Relaxed surfaces of WMoO6 (P21/c)

Miller indices refer to the conventional cell with roughly a = 7.3 Å, b = 16.6 Å, c = 10.4 Å, beta = 134.4°. A slab's termination, or an adsorbate's site, needn't be the most stable one. Unless it was free, the lattice is the bulk crystal's, which may come from another functional.

A (032) slab (32 Mo, 192 O and 32 W atoms), relaxed in r2SCAN+U with the first 96 atoms held:
256
Lattice="7.2574 0 0 0.0362 39.9332 0 0 0 27.1062" pbc="T T F"
O 0.564 8.174 11.549
O 0.586 28.136 11.541
Mo 1.208 4.712 11.638
O 5.122 8.161 11.574
Mo 2.42 14.699 11.643
O 5.77 18.131 11.554
O 3.07 18.159 11.552
Mo 1.226 24.679 11.638
O 5.14 28.12 11.561
Mo 2.439 34.665 11.643
O 3.085 38.132 11.56
O 5.788 38.107 11.567
O 2.305 0.815 12.016
O 6.459 0.767 12.05
O 1.318 10.807 12.028
O 5.952 20.815 11.994
O 2.848 20.864 11.962
O 4.965 30.806 12.006
O 0.811 30.854 11.972
O 4.421 10.757 12.06
Mo 6.043 6.942 12.385
Mo 4.849 16.922 12.38
O 2.148 23.46 12.448
Mo 6.061 26.909 12.384
Mo 4.867 36.89 12.379
O 2.129 3.502 12.461
O 6.683 3.486 12.481
O 1.499 13.491 12.468
O 4.199 13.463 12.47
O 6.705 23.448 12.473
O 1.518 33.448 12.455
O 4.221 33.423 12.463
O 6.035 35.896 13.045
O 4.38 2.051 13.079
O 0.597 5.87 13.102
O 4.876 5.948 13.051
O 6.504 12.07 13.126
O 3.038 15.855 13.104
O 6.016 15.931 13.051
O 0.615 25.831 13.107
O 4.894 25.919 13.055
O 3.056 35.814 13.108
W 6.216 2.115 13.433
W 4.653 12.052 13.37
W 6.251 22.084 13.442
W 4.688 32.026 13.376
O 0.77 21.336 13.538
O 4.4 22.317 13.517
O 2.893 31.35 13.589
O 6.524 32.33 13.568
W 2.604 1.681 13.736
W 1.041 11.618 13.673
W 2.606 21.641 13.73
W 1.043 31.582 13.664
O 0.754 1.663 13.98
O 6.661 7.863 14.004
O 2.877 11.682 14.027
O 4.237 17.852 13.998
O 6.679 27.836 13.999
O 4.256 37.812 14.002
O 2.381 7.785 14.055
O 1.259 17.771 14.061
O 2.4 27.747 14.051
O 1.277 37.735 14.055
O 5.758 0.242 14.638
O 3.058 0.27 14.636
O 0.574 10.247 14.625
O 5.128 10.231 14.645
O 3.073 20.243 14.644
O 0.589 30.218 14.633
Mo 1.214 6.791 14.722
Mo 2.427 16.776 14.727
O 5.776 20.218 14.651
Mo 1.232 26.757 14.722
O 5.146 30.206 14.658
Mo 2.445 36.744 14.727
O 2.836 2.976 15.046
O 5.94 2.926 15.078
O 4.953 12.918 15.09
O 0.798 12.966 15.056
O 6.483 22.812 15.134
O 2.329 22.86 15.1
O 4.445 32.802 15.144
O 1.342 32.851 15.112
O 2.135 5.572 15.532
Mo 6.049 9.021 15.468
O 4.209 15.535 15.547
O 1.505 15.559 15.539
Mo 4.855 19.001 15.464
O 2.153 25.547 15.545
Mo 6.067 28.987 15.469
Mo 4.873 38.967 15.464
O 6.693 5.559 15.557
O 6.708 25.531 15.565
O 1.523 35.535 15.552
O 4.223 35.507 15.554
O 6.625 7.86 6.475
O 4.272 37.869 6.496
O 0.698 17.737 6.673
O 2.956 27.65 6.673
O 1.289 2.412 7.129
O 2.484 12.687 7.206
O 1.101 22.673 7.2
O 2.226 32.41 7.155
O 4.449 33.53 8.029
O 6.367 3.58 8.062
W 6.641 7.55 8.138
W 4.258 37.567 8.161
W 0.833 17.314 8.309
O 1.577 25.995 8.324
W 2.77 27.229 8.303
O 0.398 6.128 8.424
O 1.891 15.955 8.356
O 6.231 23.868 8.446
O 5.174 6.239 8.509
O 4.632 13.811 8.472
O 3.254 36.125 8.472
O 5.721 36.17 8.462
Mo 0.735 2.35 8.7
O 6.472 16.081 8.66
O 4.293 25.992 8.696
Mo 2.855 32.342 8.695
Mo 2.877 12.418 8.804
Mo 0.776 22.38 8.811
O 0.58 8.819 8.929
O 3.07 38.838 8.917
O 5.233 8.704 9.018
O 2.031 18.595 9.07
O 1.634 28.618 9.054
O 5.679 38.616 9.055
O 6.631 1.141 9.153
O 4.301 11.218 9.238
O 6.66 18.556 9.199
O 6.581 21.268 9.247
O 4.248 28.477 9.204
O 4.253 31.137 9.18
Mo 4.865 34.772 9.241
Mo 5.997 4.796 9.288
O 2.04 21.302 9.333
O 1.652 11.288 9.359
O 1.983 1.419 9.488
Mo 5.502 14.874 9.546
O 1.653 31.356 9.516
Mo 5.369 24.842 9.573
O 0.604 3.842 9.991
O 2.623 13.773 10.023
O 4.359 19.856 9.967
O 0.973 23.775 10.025
O 6.544 29.848 9.985
O 2.978 33.814 9.97
O 6.071 33.998 10.125
O 4.774 4.056 10.173
W 4.737 29.778 10.327
O 2.909 9.238 10.444
W 4.785 9.84 10.359
O 6.548 13.885 10.411
W 6.141 19.838 10.367
O 0.765 39.181 10.429
W 6.146 39.785 10.403
O 4.409 23.782 10.453
O 4.375 0.362 10.557
W 1.095 9.537 10.6
O 6.524 10.332 10.575
W 1.139 29.512 10.62
W 2.565 39.517 10.64
W 2.514 19.546 10.653
O 4.34 15.72 10.864
O 6.547 25.725 10.869
O 2.376 5.727 11.01
O 6.68 5.834 10.963
O 1.265 35.693 11.047
O 4.228 35.779 10.965
O 1.273 15.818 11.133
O 0.727 19.645 11.062
O 2.372 25.805 11.117
O 2.928 29.611 11.081
O 4.366 24.056 16.025
O 4.921 27.862 15.99
O 6.566 34.021 16.044
O 6.021 37.848 15.973
O 0.577 7.899 16.143
O 4.881 8.006 16.097
O 3.066 17.888 16.141
O 6.029 17.973 16.059
O 0.747 27.941 16.237
O 2.954 37.947 16.242
O 0.733 3.401 16.531
W 6.162 4.196 16.506
O 2.882 13.371 16.549
W 4.729 14.149 16.466
W 6.155 24.155 16.486
W 4.779 34.121 16.453
W 2.472 3.893 16.747
O 4.349 4.495 16.663
W 1.147 13.881 16.703
O 6.528 14.485 16.677
O 2.884 29.884 16.654
W 1.153 33.829 16.739
O 0.746 39.781 16.695
W 2.557 23.889 16.779
O 2.483 9.677 16.933
O 1.223 19.668 16.982
O 6.653 9.891 17.115
O 4.316 19.852 17.136
O 0.75 23.818 17.121
O 6.321 29.891 17.081
O 2.935 33.811 17.139
O 4.67 39.894 17.083
Mo 1.925 28.824 17.533
O 5.274 12.314 17.618
O 5.641 22.31 17.59
Mo 1.791 38.792 17.56
O 5.605 2.445 17.747
Mo 1.261 8.937 17.818
O 5.253 32.364 17.773
O 2.957 2.515 17.868
Mo 2.429 18.894 17.865
O 3.04 22.53 17.927
O 3.045 25.189 17.902
O 0.712 32.398 17.859
O 0.634 35.111 17.907
O 0.627 12.592 17.954
O 5.262 35.071 18.036
O 2.024 5.029 18.088
O 1.615 15.051 18.051
O 5.659 25.048 18.053
O 6.677 4.914 18.177
O 4.224 14.828 18.19
Mo 4.38 1.315 18.303
Mo 6.518 31.287 18.295
Mo 6.522 11.383 18.406
Mo 4.439 21.325 18.411
O 3 27.674 18.41
O 0.821 37.585 18.446
O 2.083 7.494 18.597
O 1.573 17.497 18.644
O 4.04 17.541 18.634
O 2.661 39.855 18.634
O 6.859 7.605 18.683
O 1.063 29.799 18.66
W 4.524 26.437 18.803
O 5.717 27.671 18.782
W 6.46 36.352 18.797
O 5.403 37.711 18.751
W 3.036 16.1 18.946
W 0.617 6.183 18.969
O 0.89 10.153 19.044
O 2.845 20.137 19.077
O 4.773 1.047 19.9
O 6.193 30.993 19.906
O 5.968 11.321 19.978
O 5.068 21.257 19.952
O 4.338 26.016 20.433
O 6.595 35.93 20.433
O 0.632 5.873 20.631
O 3.021 15.797 20.61

A (12-1) slab (16 Mo, 96 O and 16 W atoms), relaxed in r2SCAN+U with the first 56 atoms held:
128
Lattice="7.4375 0 0 -0.0236 22.02 0 0 0 27.3561" pbc="T T F"
O 0.898 16.026 11.262
O 4.632 16.027 11.262
Mo 0.923 1.054 11.389
Mo 4.642 1.054 11.389
O 4.644 7.316 11.492
O 0.613 18.717 11.789
O 4.862 18.719 11.792
W 2.744 7.413 11.904
W 6.454 7.422 11.89
O 0.927 7.044 11.952
O 2.78 12.94 12.204
O 6.493 12.941 12.206
Mo 2.778 11.27 12.294
Mo 6.497 11.271 12.294
O 2.767 8.977 12.653
O 6.495 8.98 12.651
O 2.762 17.398 12.701
O 2.782 3.676 12.828
O 6.492 3.674 12.831
O 0.918 10.972 12.849
O 4.636 10.967 12.844
O 6.483 16.977 13.031
O 0.921 1.184 13.056
O 4.646 1.185 13.056
W 0.945 17.398 13.074
W 4.673 17.385 13.084
O 3.077 6.313 13.38
O 6.265 6.316 13.381
O 1.149 15.704 13.975
O 4.337 15.707 13.976
W 2.741 4.635 14.272
W 6.469 4.622 14.282
O 0.931 5.043 14.325
O 2.768 20.835 14.3
O 6.492 20.836 14.301
O 6.496 11.048 14.507
O 2.778 11.053 14.512
O 0.922 18.346 14.525
O 4.632 18.344 14.529
O 4.652 4.622 14.655
O 0.919 13.04 14.705
O 4.647 13.043 14.703
Mo 0.917 10.749 15.062
Mo 4.636 10.75 15.062
O 0.921 9.079 15.15
O 4.634 9.08 15.152
O 6.487 14.976 15.404
W 0.96 14.598 15.466
W 4.67 14.607 15.452
O 2.552 3.301 15.564
O 6.801 3.303 15.567
O 2.77 14.704 15.864
Mo 2.772 20.966 15.967
Mo 6.491 20.966 15.967
O 2.782 5.993 16.094
O 6.516 5.994 16.094
O 2.849 8.28 7.307
O 6.499 8.283 7.31
O 2.721 10.93 7.871
O 6.631 10.935 7.869
W 2.84 9.35 8.638
W 6.511 9.357 8.638
O 2.775 3.525 8.791
O 6.506 3.489 8.825
O 0.875 14.639 8.942
O 4.64 14.694 8.903
O 0.898 18.64 8.856
O 4.595 18.568 8.895
O 4.674 9.386 9.12
O 0.956 9.513 9.082
O 2.745 16.645 9.229
O 6.487 16.686 9.245
Mo 0.899 16.191 9.532
Mo 4.622 16.23 9.533
O 2.605 7.946 10.136
O 6.739 7.962 10.143
W 0.853 19.677 10.246
O 6.445 20.039 10.223
W 4.562 19.656 10.26
O 1.175 21.507 10.289
O 4.316 21.505 10.311
Mo 2.781 3.607 10.458
Mo 6.5 3.703 10.483
O 2.731 19.476 10.59
O 6.478 5.377 10.693
O 2.808 10.759 10.658
O 6.498 10.763 10.656
O 0.866 3.039 10.818
O 4.698 3.03 10.807
O 2.799 5.285 10.79
O 2.783 1.561 10.908
O 6.496 0.979 11.015
O 0.917 21.041 16.341
O 4.631 20.459 16.448
O 2.716 18.99 16.549
O 6.548 18.981 16.538
O 4.615 16.735 16.566
O 0.916 11.257 16.7
O 4.605 11.261 16.698
O 0.936 16.643 16.663
O 4.682 2.544 16.766
Mo 0.914 18.317 16.873
Mo 4.633 18.413 16.899
O 3.098 0.515 17.045
O 6.239 0.513 17.067
O 0.969 1.981 17.133
W 6.561 2.343 17.11
W 2.852 2.364 17.096
O 0.675 14.058 17.213
O 4.809 14.074 17.22
Mo 2.792 5.79 17.823
Mo 6.515 5.829 17.824
O 0.927 5.334 18.111
O 4.668 5.375 18.127
O 2.74 12.634 18.236
O 6.458 12.507 18.275
O 6.539 7.38 18.414
O 6.516 3.38 18.501
O 2.819 3.452 18.461
O 2.774 7.326 18.453
O 0.908 18.531 18.531
O 4.639 18.495 18.565
W 0.903 12.663 18.718
W 4.574 12.67 18.719
O 0.783 11.084 19.487
O 4.693 11.09 19.485
O 0.915 13.737 20.046
O 4.565 13.74 20.049

A (12-1) slab (16 Mo, 96 O and 16 W atoms), relaxed in r2SCAN+U with the first 56 atoms held:
128
Lattice="7.4375 0 0 -0.0236 22.02 0 0 0 27.3561" pbc="T T F"
O 0.898 16.026 11.262
O 4.632 16.027 11.262
Mo 0.923 1.054 11.389
Mo 4.642 1.054 11.389
O 4.644 7.316 11.492
O 0.613 18.717 11.789
O 4.862 18.719 11.792
W 2.744 7.413 11.904
W 6.454 7.422 11.89
O 0.927 7.044 11.952
O 2.78 12.94 12.204
O 6.493 12.941 12.206
Mo 2.778 11.27 12.294
Mo 6.497 11.271 12.294
O 2.767 8.977 12.653
O 6.495 8.98 12.651
O 2.762 17.398 12.701
O 2.782 3.676 12.828
O 6.492 3.674 12.831
O 0.918 10.972 12.849
O 4.636 10.967 12.844
O 6.483 16.977 13.031
O 0.921 1.184 13.056
O 4.646 1.185 13.056
W 0.945 17.398 13.074
W 4.673 17.385 13.084
O 3.077 6.313 13.38
O 6.265 6.316 13.381
O 1.149 15.704 13.975
O 4.337 15.707 13.976
W 2.741 4.635 14.272
W 6.469 4.622 14.282
O 0.931 5.043 14.325
O 2.768 20.835 14.3
O 6.492 20.836 14.301
O 6.496 11.048 14.507
O 2.778 11.053 14.512
O 0.922 18.346 14.525
O 4.632 18.344 14.529
O 4.652 4.622 14.655
O 0.919 13.04 14.705
O 4.647 13.043 14.703
Mo 0.917 10.749 15.062
Mo 4.636 10.75 15.062
O 0.921 9.079 15.15
O 4.634 9.08 15.152
O 6.487 14.976 15.404
W 0.96 14.598 15.466
W 4.67 14.607 15.452
O 2.552 3.301 15.564
O 6.801 3.303 15.567
O 2.77 14.704 15.864
Mo 2.772 20.966 15.967
Mo 6.491 20.966 15.967
O 2.782 5.993 16.094
O 6.516 5.994 16.094
O 2.823 8.322 7.298
O 6.526 8.322 7.299
O 2.842 10.961 7.888
O 6.511 10.963 7.884
W 2.834 9.375 8.647
W 6.516 9.378 8.645
O 2.776 3.521 8.791
O 6.506 3.483 8.825
O 4.639 14.686 8.908
O 0.897 18.646 8.851
O 4.596 18.556 8.899
O 0.874 14.62 8.955
O 4.675 9.337 9.146
O 0.956 9.528 9.064
O 2.743 16.635 9.224
O 6.489 16.676 9.238
Mo 0.898 16.176 9.532
Mo 4.621 16.224 9.532
O 2.613 7.942 10.142
O 6.733 7.958 10.147
W 0.849 19.676 10.245
O 6.442 20.037 10.218
W 4.56 19.651 10.261
O 1.173 21.506 10.294
O 4.316 21.502 10.324
Mo 2.782 3.606 10.457
Mo 6.5 3.699 10.483
O 2.73 19.475 10.585
O 6.478 5.373 10.69
O 2.807 10.761 10.655
O 6.5 10.766 10.655
O 0.868 3.037 10.817
O 4.697 3.027 10.807
O 2.799 5.283 10.787
O 2.784 1.555 10.911
O 6.495 0.987 11.012
O 0.919 21.033 16.344
O 4.63 20.464 16.445
O 2.717 18.993 16.549
O 6.546 18.983 16.539
O 4.615 16.737 16.569
O 0.914 11.254 16.701
O 4.607 11.259 16.701
O 0.936 16.647 16.667
O 4.684 2.545 16.771
Mo 0.914 18.321 16.874
Mo 4.632 18.414 16.899
O 3.098 0.518 17.032
O 6.241 0.514 17.062
O 0.972 1.983 17.138
W 6.565 2.344 17.111
W 2.854 2.369 17.095
O 0.681 14.062 17.209
O 4.801 14.078 17.214
Mo 2.793 5.796 17.824
Mo 6.516 5.844 17.824
O 0.925 5.344 18.118
O 4.671 5.385 18.132
O 2.739 12.683 18.21
O 6.458 12.492 18.292
O 2.775 7.334 18.448
O 6.539 7.4 18.401
O 6.517 3.374 18.505
O 2.818 3.463 18.457
O 0.908 18.537 18.531
O 4.638 18.499 18.565
W 0.898 12.642 18.711
W 4.58 12.645 18.71
O 0.903 11.057 19.472
O 4.572 11.059 19.469
O 0.888 13.698 20.057
O 4.591 13.698 20.058

A (12-1) slab (24 Mo, 144 O and 24 W atoms), relaxed in r2SCAN+U with the first 64 atoms held:
192
Lattice="7.4375 0 0 -0.0236 22.02 0 0 0 32.8136" pbc="T T F"
O 1.149 15.704 13.975
O 4.337 15.707 13.976
W 2.741 4.635 14.272
W 6.469 4.622 14.282
O 0.931 5.043 14.325
O 2.768 20.835 14.3
O 6.492 20.836 14.301
O 6.496 11.048 14.507
O 2.778 11.053 14.512
O 0.922 18.346 14.525
O 4.632 18.344 14.529
O 4.652 4.622 14.655
O 0.919 13.04 14.705
O 4.647 13.043 14.703
Mo 0.917 10.749 15.062
Mo 4.636 10.75 15.062
O 0.921 9.079 15.15
O 4.634 9.08 15.152
O 6.487 14.976 15.404
W 0.96 14.598 15.466
W 4.67 14.607 15.452
O 2.552 3.301 15.564
O 6.801 3.303 15.567
O 2.77 14.704 15.864
Mo 2.772 20.966 15.967
Mo 6.491 20.966 15.967
O 2.782 5.993 16.094
O 6.516 5.994 16.094
O 2.804 0.654 16.239
O 6.506 0.654 16.239
O 0.912 20.46 16.341
O 4.631 20.454 16.335
O 2.771 18.802 16.478
O 6.491 18.796 16.473
O 0.919 16.582 16.574
O 4.622 16.582 16.575
O 0.909 11.242 16.719
O 4.644 11.243 16.72
Mo 0.911 18.29 16.846
Mo 4.63 18.29 16.847
O 4.656 2.533 16.95
O 0.624 13.933 17.246
O 4.874 13.935 17.25
W 6.466 2.639 17.347
O 0.939 2.26 17.41
W 2.756 2.63 17.361
O 2.791 8.156 17.662
O 6.504 8.157 17.663
Mo 2.79 6.487 17.751
Mo 6.509 6.487 17.752
O 2.779 4.193 18.111
O 6.507 4.196 18.108
O 2.774 12.614 18.159
O 0.93 6.189 18.307
O 4.648 6.183 18.302
O 2.77 20.912 18.285
O 6.48 20.911 18.288
O 6.495 12.193 18.489
W 0.957 12.614 18.531
W 4.685 12.601 18.542
O 0.91 18.42 18.513
O 4.634 18.421 18.514
O 3.088 1.529 18.837
O 6.277 1.532 18.839
O 2.811 8.431 7.279
O 6.502 8.431 7.278
O 2.897 11.09 7.789
O 6.419 11.091 7.787
W 2.813 9.539 8.577
W 6.5 9.54 8.577
O 2.785 3.511 8.98
O 6.485 3.515 8.977
O 0.938 9.669 8.998
O 2.755 16.513 9.006
O 6.474 16.637 9.018
O 4.657 9.482 9.132
O 0.827 14.585 9.083
O 4.683 14.586 9.083
O 0.993 18.544 9.087
O 4.512 18.544 9.088
Mo 0.89 16.207 9.433
Mo 4.623 16.208 9.434
O 1.022 21.617 10.065
O 4.487 21.618 10.068
O 2.646 8.113 10.19
O 6.679 8.118 10.191
O 6.47 20.013 10.228
W 0.89 19.731 10.355
W 4.606 19.731 10.357
Mo 2.783 3.76 10.641
Mo 6.502 3.773 10.637
O 2.791 10.888 10.653
O 6.502 10.89 10.653
O 2.751 19.798 10.726
O 6.5 1.365 10.815
O 2.789 5.448 10.786
O 6.518 5.458 10.771
O 2.781 1.469 10.898
O 0.912 3.122 10.943
O 4.65 3.124 10.955
Mo 0.923 1.084 11.202
Mo 4.64 1.085 11.205
O 0.892 16.292 11.172
O 4.622 16.293 11.173
O 4.663 7.273 11.693
W 2.792 7.555 11.873
W 6.531 7.559 11.873
O 0.619 18.895 11.937
O 4.884 18.897 11.938
O 0.943 7.094 12.019
Mo 2.782 11.343 12.293
Mo 6.5 11.346 12.294
O 2.784 13.028 12.253
O 6.5 13.031 12.256
O 0.896 0.473 12.743
O 4.668 0.475 12.746
O 2.791 9.069 12.713
O 6.517 9.07 12.716
O 2.759 17.453 12.708
O 2.769 3.583 12.824
O 6.498 3.576 12.825
O 0.923 11.035 12.869
O 4.641 11.032 12.869
O 6.477 17.028 13.001
W 0.922 17.344 13.113
W 4.625 17.339 13.118
O 3.029 6.217 13.378
O 6.309 6.21 13.371
O 1.117 11.027 19.442
O 4.397 11.02 19.436
W 2.777 21.917 19.696
W 6.48 21.912 19.7
O 0.949 0.208 19.813
O 2.785 6.204 19.944
O 6.503 6.201 19.945
O 0.928 13.66 19.989
O 4.656 13.653 19.99
O 0.909 8.167 20.098
O 4.634 8.168 20.1
O 2.758 16.761 20.068
O 6.53 16.764 20.071
O 4.643 21.803 20.106
Mo 0.926 5.89 20.519
Mo 4.643 5.893 20.52
O 0.926 4.206 20.558
O 4.642 4.208 20.56
O 6.483 10.143 20.795
W 0.895 9.677 20.941
W 4.634 9.681 20.94
O 2.518 20.359 20.875
O 6.783 20.362 20.876
O 2.763 9.963 21.12
O 2.804 0.943 21.641
O 6.533 0.944 21.642
Mo 2.786 16.151 21.609
Mo 6.503 16.153 21.611
O 2.776 14.113 21.859
O 6.514 14.114 21.871
O 4.645 15.768 21.915
O 0.908 11.778 22.043
O 4.636 11.788 22.028
O 0.926 15.871 21.999
O 4.652 19.458 22.087
O 0.924 6.346 22.16
O 4.635 6.348 22.161
Mo 0.924 13.464 22.177
Mo 4.643 13.476 22.173
W 2.796 19.525 22.457
W 6.513 19.525 22.459
O 0.747 9.118 22.622
O 4.78 9.124 22.623
O 0.932 19.244 22.586
O 2.915 17.639 22.745
O 6.381 17.64 22.749
Mo 2.802 1.028 23.38
Mo 6.535 1.029 23.381
O 2.743 2.65 23.73
O 6.599 2.651 23.731
O 2.769 7.754 23.681
O 2.89 20.712 23.725
O 6.409 20.712 23.727
O 0.952 0.599 23.796
O 4.671 0.724 23.807
O 6.487 7.567 23.816
O 0.941 13.721 23.836
O 4.641 13.725 23.834
W 0.925 7.696 24.237
W 4.613 7.698 24.236
O 1.007 6.146 25.026
O 4.529 6.147 25.025
O 0.924 8.805 25.535
O 4.615 8.806 25.535
